Relaxed structures: TiY on amorphous HfO2

The learned potential PET-MAD made the oxide and the electrode by melting and quenching. DFT then relaxed the atoms toward forces of 0.1 eV/Å.

A periodic stack of oxide and electrode (Hf42O84Ti24Y24), relaxed in r2SCAN:
174
Lattice="10.5 0 0 0 10.5 0 0 0 25.1092" pbc="T T T"
O 9.994 0.068 0.056
O 4.128 3.398 0.117
Hf 3.21 1.558 0.214
Hf 6.632 2.703 0.592
O 4.683 8.341 0.56
O 8.575 3.318 0.702
Hf 5.912 6.611 0.926
Hf 5.722 10.019 0.868
O 1.989 8.419 1.005
O 10.139 5.302 1.123
O 3.996 5.969 1.138
O 7.365 8.798 1.126
O 5.095 1.513 1.536
Hf 0.223 3.425 1.576
O 9.987 7.97 1.647
O 2.565 0.227 1.73
O 2.236 2.684 1.721
Hf 1.061 6.646 1.693
Hf 0.325 9.848 1.758
O 7.8 5.987 1.852
O 5.836 4.051 2.127
Hf 3.674 4.276 2.148
O 0.096 1.437 2.421
O 1.611 4.823 2.567
O 7.348 2.026 2.733
O 5.938 7.3 2.815
O 5.214 9.913 2.819
Hf 8.205 7.946 2.864
O 9.056 9.941 2.868
Hf 3.274 9.099 3.012
O 2.133 7.35 3.298
Hf 7.388 4.16 3.416
Hf 2.067 1.455 3.466
O 9.465 3.605 3.49
Hf 5.474 1.387 3.614
O 1.289 9.775 3.697
O 3.729 2.719 3.756
Hf 8.949 1.262 3.861
O 4.138 5.331 3.88
O 3.538 0.305 4.375
O 9.66 7.4 4.366
O 7.307 5.738 4.636
O 7.286 8.505 4.59
O 6.03 3.254 4.746
Hf 5.675 7.131 4.791
O 3.943 8.232 4.807
O 7.004 0.751 4.894
O 0.827 2.039 4.909
Hf 2.696 6.465 4.985
Hf 0.105 3.938 5.331
O 9.427 10.427 5.427
Hf 0.293 8.843 5.457
Hf 4.193 3.927 5.569
O 2.077 4.586 5.697
Hf 8.461 6.649 6.096
O 4.412 5.987 6.153
O 1.393 7.275 6.242
Hf 7.526 9.683 6.309
Hf 3.634 0.086 6.519
O 4.014 2.067 6.502
O 9.892 5.309 6.617
O 1.571 9.985 6.617
O 6.609 7.494 6.662
Y 6.574 2.168 6.79
O 9.22 8.353 6.894
O 5.617 10.29 6.901
Y 10.393 1.321 6.992
Y 1.443 5.78 8.023
Y 5.521 6.03 8.072
Y 8.882 4.257 8.536
Y 3.247 2.636 8.694
Y 1.742 9.816 9.012
Y 5.643 9.908 9.196
Y 8.817 8.243 9.348
Ti 8.512 1.054 9.477
Ti 0.358 2.293 9.902
Y 6.215 3.131 10.61
Ti 3.804 7.761 10.585
Ti 3.713 5.126 10.698
Ti 6.32 6.593 10.894
Y 1.024 7.019 11.213
Ti 8.96 5.4 11.598
Y 3.476 0.847 11.689
Ti 7.722 10.359 11.658
Ti 8.875 2.489 11.808
Y 0.187 0.044 12.092
Ti 5.434 8.987 12.191
Y 1.132 3.599 12.541
Ti 4.525 6.577 12.927
Ti 7.826 7.613 12.955
Ti 6.994 4.944 13.08
Ti 6.17 1.241 13.249
Ti 2.784 8.658 13.573
Ti 1.861 6.131 13.921
Ti 10.262 8.151 13.856
Y 4.211 3.588 13.954
Ti 8.427 2.806 14.411
Ti 9.395 5.638 14.489
Ti 8.244 10.387 14.569
Ti 5.758 9.249 14.744
Ti 3.85 0.628 14.844
Y 0.868 1.011 15.42
Ti 6.238 1.636 15.674
Ti 7.951 7.908 15.756
Y 4.038 6.801 15.911
Y 6.779 4.939 15.995
Y 1.148 4.258 16.522
Y 0.846 7.613 16.485
Ti 6.577 10.018 17.202
Y 4.087 2.884 17.349
Y 8.407 2.605 17.8
O 7.78 8.452 17.922
Y 3.349 9.742 17.867
Y 9.607 9.883 18.034
O 7.336 4.552 18.17
Hf 8.547 6.444 18.232
O 10.277 7.529 18.536
O 3.471 1.21 18.822
O 1.96 3.863 18.82
Hf 1.424 1.836 18.852
O 5.437 9.724 18.942
O 9.974 1.497 19.281
Hf 0.994 6.015 19.447
O 4.917 3.262 19.541
O 6.877 6.628 19.565
Hf 5.385 1.142 19.674
O 9.551 5.311 19.778
Hf 6.982 8.679 19.916
Hf 6.485 4.646 20.081
O 2.975 5.917 20.167
O 9.001 9.691 20.161
O 2.876 9.482 20.366
O 7.831 3.102 20.464
Hf 3.093 3.933 20.749
Hf 8.703 1.133 20.857
O 2.122 2.037 20.851
O 0.993 7.551 20.909
O 6.786 0.299 21.049
Hf 3.198 7.674 21.238
O 5.296 7.921 21.253
O 0.959 4.639 21.387
Hf 9.284 4.386 21.544
O 4.947 4.685 21.533
O 8.101 7.977 21.604
O 4.549 1.04 21.718
Hf 10.075 8.694 21.66
O 0.491 0.031 21.943
Hf 2.664 0.287 21.88
O 7.427 5.307 21.933
O 9.707 2.505 22.157
Hf 6.597 7.15 22.633
O 2.626 6.405 22.802
O 8.567 0.317 22.91
O 3.023 3.741 22.877
Hf 6.149 0.633 23.028
O 3.006 8.906 22.974
Hf 1.381 4.853 23.387
O 9.782 5.144 23.389
Hf 4.944 4.315 23.515
Hf 10.493 1.285 23.592
O 6.166 2.633 23.564
O 9.938 8.352 23.576
O 6.527 9.158 23.559
O 2.019 1.008 23.789
O 5.011 6.441 23.867
O 4.58 0.377 24.413
O 7.656 7.038 24.437
Hf 8.416 9.258 24.444
Hf 3.142 7.52 24.498
O 0.628 3.066 24.658
O 6.538 4.722 24.91
O 1.727 6.066 25
O 7.14 0.728 25.074
Hf 8.554 5.289 25.055

A periodic stack of oxide and electrode (Hf42O84Ti24Y24), relaxed in r2SCAN:
174
Lattice="10.5 0 0 0 10.5 0 0 0 25.4065" pbc="T T T"
O 4.272 9.472 -0.001
Hf 0.453 4.017 0.072
O 9.128 0.211 0.24
O 7.004 9.257 0.206
Hf 0.819 0.295 0.281
Hf 7.474 3.817 0.504
O 9.257 7.712 0.604
Hf 4.675 5.78 0.757
O 2.873 7.215 0.934
Hf 3.31 2.664 1.046
Hf 0.717 7.114 1.037
O 5.044 1.286 1.077
O 6.828 5.639 1.189
O 9.415 3.191 1.442
Hf 7.326 7.617 1.391
O 1.454 2.812 1.714
O 5.306 7.524 1.689
O 0.542 5.266 1.759
O 2.169 10.074 1.838
Hf 8.76 1.326 2.022
O 7.023 2.596 2.025
O 4.011 4.434 2.003
Hf 3.758 8.849 2.029
O 0.083 0.576 2.262
O 0.155 7.962 2.929
O 7.424 0.218 3.011
O 3.777 2.183 3.099
Hf 5.712 1.438 3.154
O 7.918 8.143 3.21
Hf 0.337 3.669 3.273
O 4.76 9.992 3.328
Hf 1.011 9.722 3.541
O 2.704 8.258 3.686
O 9.395 5.011 3.767
O 9.007 2.479 3.936
Hf 3.924 3.977 4.084
O 1.982 4.716 4.118
O 4.354 5.932 4.341
Hf 9.227 6.952 4.287
O 5.925 3.198 4.413
O 7.189 5.995 4.641
O 9.761 10.235 4.581
Hf 7.642 9.639 4.808
O 0.814 2.378 4.921
Hf 7.846 4.117 4.895
Hf 2.39 6.584 4.965
O 6.002 0.636 5.121
O 2.242 10.441 5.077
Hf 4.231 9.746 5.315
O 0.484 6.893 5.363
Hf 9.54 1.448 5.668
O 6.082 8.612 5.7
Hf 5.595 6.586 5.773
O 3.682 3.058 5.902
O 8.626 7.947 5.913
O 3.692 7.912 6.059
Hf 2.17 1.642 6.332
O 7.849 2.547 6.41
O 9.017 4.811 6.431
O 8.202 0.013 6.596
Hf 5.649 2.239 6.567
O 4.087 0.686 6.759
O 0.205 1.389 7.343
Y 10.126 6.4 7.379
Ti 3.615 4.121 7.731
Y 7.353 8.613 7.793
Ti 7.753 4.21 7.896
Y 3.199 7.334 8.169
Y 8.186 1.312 8.584
Ti 5.695 5.659 8.64
Ti 3.75 1.098 8.737
Y 0.713 10.217 8.827
Y 1.051 3.176 9.17
Ti 5.645 2.959 9.5
Ti 8.021 6.42 10.03
Ti 3.691 5.189 10.308
Ti 5.443 7.535 10.347
Ti 5.828 10.32 10.289
Y 8.608 3.603 11.048
Y 0.646 6.777 10.954
Y 8.7 9.206 11.213
Y 3.164 9.503 11.215
Ti 6.051 5.16 11.529
Y 3.535 2.503 11.789
Y 0.355 1.279 12.071
Y 6.658 1.146 12.477
Ti 0.982 4.257 12.555
Ti 8.316 6.374 12.835
Ti 6.126 8.493 12.912
Y 3.58 6.382 13.177
Y 1.26 9.036 13.863
Ti 4.252 0.132 13.957
Ti 9.167 4.06 14.233
Y 5.943 3.701 14.38
Ti 8.735 8.486 14.384
Ti 0.5 5.87 14.525
Y 1.819 2.396 14.831
Y 8.807 1.205 14.859
Ti 6.311 6.908 15.225
Ti 4.068 8.591 15.415
Ti 6.505 9.636 15.403
Ti 8.865 6.241 16.072
Y 3.525 5.461 16.52
Ti 0.665 7.597 16.636
Ti 0.455 10.43 16.554
Y 4.776 1.349 16.799
Ti 8.776 8.797 17.052
Y 10.388 3.945 17.616
Y 6.962 4.493 17.596
Y 8.191 1.228 18.092
O 1.202 0.237 18.303
O 1.743 7.823 18.279
Y 5.96 8.141 18.425
O 3.202 5.135 18.699
O 3.824 1.548 18.777
O 8.641 3.29 19.059
O 8.257 8.502 19.145
Hf 0.251 9.087 19.127
O 1.013 2.828 19.303
Hf 1.584 6.178 19.419
Hf 8.959 6.484 19.442
O 5.786 3.481 19.524
O 7.076 5.591 19.697
Hf 2.132 1.216 19.772
Hf 4.825 5.363 19.791
O 7.507 0.887 20.107
Hf 5.485 1.418 20.051
O 4.317 7.396 20.136
O 5.622 9.733 20.294
O 0.214 7.415 20.449
O 1.946 9.567 20.506
Hf 7.61 3.767 20.769
O 9.809 9.829 20.932
Hf 0.316 3.658 21.044
Hf 7.785 9.586 20.976
O 3.797 0.816 21.214
O 1.868 5.037 21.167
O 9.239 5.168 21.185
Hf 3.905 9.088 21.196
O 7.184 7.698 21.474
O 1.407 1.914 21.672
O 6.281 2.492 21.718
O 9.097 2.64 21.904
O 4.96 5.269 21.893
Hf 0.713 8.89 22.191
O 2.178 7.337 22.653
O 3.411 3.454 22.837
O 7.228 4.858 22.779
Hf 6.038 6.822 22.777
O 4.803 8.49 22.893
Hf 2.864 1.442 23.014
O 2.541 9.822 22.987
O 7.739 10.233 23.037
Hf 5.401 3.536 23.142
O 0.408 4.37 23.107
O 9.756 7.702 23.051
Hf 2.271 5.26 23.196
Hf 9.129 5.74 23.212
Hf 9.029 1.461 23.524
O 10.329 10.243 23.543
O 4.843 1.467 23.651
O 7.498 7.116 24.142
O 4.181 6.361 24.246
Hf 3.101 8.225 24.315
Hf 8.758 8.939 24.406
O 0.066 2.119 24.639
O 7.406 2.136 24.599
O 0.874 6.069 24.7
O 9.006 4.687 24.897
Hf 5.755 0.298 24.971
O 2.493 1.288 25.043
O 2.532 4.121 25.124
O 5.492 4.052 25.129
O 1.218 8.83 25.155

A periodic stack of oxide and electrode (Hf42O84Ti24Y24), relaxed in r2SCAN:
174
Lattice="10.5 0 0 0 10.5 0 0 0 25.2845" pbc="T T T"
Hf 3.63 9.521 -0.002
Hf 5.936 1.804 0.074
O 2.246 6.124 0.202
Hf 5.932 6.857 0.29
O 2.358 0.604 0.699
O 1.966 3.311 0.699
O 10.015 7.975 0.689
O 5.091 0.188 0.947
O 7.152 8.597 0.905
O 4.676 3.103 1.1
O 2.03 8.495 1.058
O 7.368 5.568 1.161
O 7.31 1.801 1.448
O 9.753 4.843 1.405
O 4.533 5.661 1.43
O 4.596 8.151 1.438
O 10.394 2.096 1.498
O 9.396 10.139 1.731
Hf 2.993 6.982 2.067
Hf 0.778 3.84 2.247
Hf 6.072 9.415 2.491
Hf 0.023 8.569 2.619
Hf 8.807 1.38 2.665
Hf 2.804 0.879 2.836
O 2.542 4.926 2.765
Hf 4.507 4.087 2.909
Hf 8.248 5.229 2.98
O 9.077 7.057 3.231
O 1.329 7.179 3.271
O 4.239 10.02 3.33
O 1.316 10.107 3.312
O 8.819 3.297 3.52
O 6.2 4.901 3.482
O 7.434 0.007 3.606
O 4.083 2.266 3.677
O 1.5 2.498 3.668
O 0.131 4.934 4.043
O 5.993 8.106 4.027
O 3.69 7.058 4.15
O 9.701 1.096 4.591
O 9.867 8.981 4.594
Hf 2.022 5.771 4.753
O 3.943 4.634 4.909
Hf 10.288 3.111 5.118
O 7.771 5.807 5.142
Hf 5.54 6.107 5.124
Hf 4.341 9.077 5.14
Hf 9.389 7.027 5.309
Hf 1 10.439 5.34
Hf 2.906 2.547 5.415
Hf 8.245 10.167 5.517
O 1.543 4.027 5.897
O 2.444 9.127 5.94
O 0.804 6.765 6.148
O 5.943 10.076 6.079
O 7.809 1.419 6.524
O 4.786 7.595 6.509
O 8.178 8.273 6.468
O 5.837 5.128 6.823
O 9.983 10.235 6.853
O 4.133 2.215 7.006
Hf 5.952 1.248 7.276
Y 7.941 4.727 7.301
Ti 0.624 4.986 7.535
Y 2.663 7.583 7.592
Y 6.265 8.403 8.02
Y 9.42 1.475 8.11
Y 4.411 4.364 8.303
Y 9.891 8.42 8.282
Y 2.832 0.998 8.668
Ti 9.703 5.691 9.796
Ti 1.982 5.746 10.045
Ti 3.609 8.712 10.251
Y 5.947 0.584 10.464
Y 0.544 2.929 10.597
Ti 7.325 6.909 10.669
Ti 1.062 10.072 10.688
Y 7.12 3.764 10.813
Ti 4.635 6.231 10.94
Y 8.755 9.768 11.214
Ti 0.315 7.556 11.624
Y 3.696 3.338 11.708
Ti 3.183 0.16 11.857
Ti 5.593 8.678 12.314
Ti 9.04 5.614 12.408
Ti 1.207 5.053 12.604
Ti 6.419 6.016 12.958
Y 2.868 7.797 13.066
Y 9.236 2.379 13.448
Ti 0.402 9.659 13.398
Ti 4.728 0.952 13.583
Ti 7.03 0.091 13.796
Ti 1.761 1.744 13.773
Ti 8.334 7.965 13.85
Ti 6.279 3.124 14.371
Ti 0.159 6.887 14.368
Y 3.894 5.213 14.491
Ti 8.109 5.328 14.874
Ti 0.74 4.188 15.241
Y 5.887 7.931 15.463
Y 2.87 9.972 15.64
Ti 3.34 2.553 15.776
Y 9.367 10.284 15.867
Y 5.835 0.983 16.64
Ti 1.037 1.664 16.573
Y 8.589 3.169 16.952
Y 2.174 6.965 17.022
Y 9.082 6.869 17.283
Y 5.266 4.402 17.572
O 2.961 8.776 18.003
O 0.33 7.947 18.338
Y 1.209 4.062 18.353
Hf 1.179 9.876 18.551
O 5.079 0.569 18.768
O 1.168 1.774 18.841
Hf 3.29 1.839 18.796
O 9.521 3.593 18.991
O 3.522 3.98 19.009
O 7.929 6.036 19.02
O 1.828 6.078 19.127
O 6.677 3.723 19.245
O 7.897 1.199 19.283
O 6.53 8.925 19.313
Hf 4.373 9.256 19.374
O 9.899 10.177 19.445
Hf 9.854 1.684 19.84
O 4.654 6.865 19.773
O 2.72 0.024 19.892
Hf 6.175 1.927 20.123
Hf 6.626 7.092 20.072
Hf 0.525 7.233 20.318
Hf 8.283 4.372 20.465
Hf 3.27 5.403 20.515
Hf 8.134 9.814 20.49
O 9.036 7.94 20.661
O 4.227 1.961 20.785
O 1.954 3.709 21.06
O 9.848 5.686 21.143
O 1.25 8.842 21.108
O 6.49 0.312 21.331
O 4.271 9.145 21.429
O 9.82 3.051 21.476
O 7.017 5.735 21.517
O 9.121 0.677 21.66
O 7.128 2.938 21.728
O 1.793 6.206 21.737
O 4.57 4.496 21.752
O 7.021 8.289 21.926
Hf 2.529 10.004 22.096
Hf 3.33 2.761 22.368
Hf 0.57 4.511 22.447
Hf 8.647 6.93 22.542
O 1.875 1.346 22.926
Hf 5.777 9.671 22.86
Hf 6.234 4.5 23.007
Hf 8.723 2.093 23.07
O 4.128 0.171 23.561
O 2.302 4.101 23.565
O 9.401 8.482 23.601
O 4.788 2.96 23.84
O 2.14 8.893 23.78
O 10.266 5.99 23.867
O 7.096 0.35 24.104
O 10.187 3.284 24.078
O 7.427 6.249 24.072
O 5.007 5.572 24.243
O 5.151 8.35 24.279
O 9.738 0.752 24.441
O 7.394 3.288 24.426
Hf 0.962 7.513 24.708
Hf 8.742 4.842 24.934
Hf 0.94 1.754 25.029
Hf 3.542 4.447 25.15
Hf 8.725 9.562 25.172
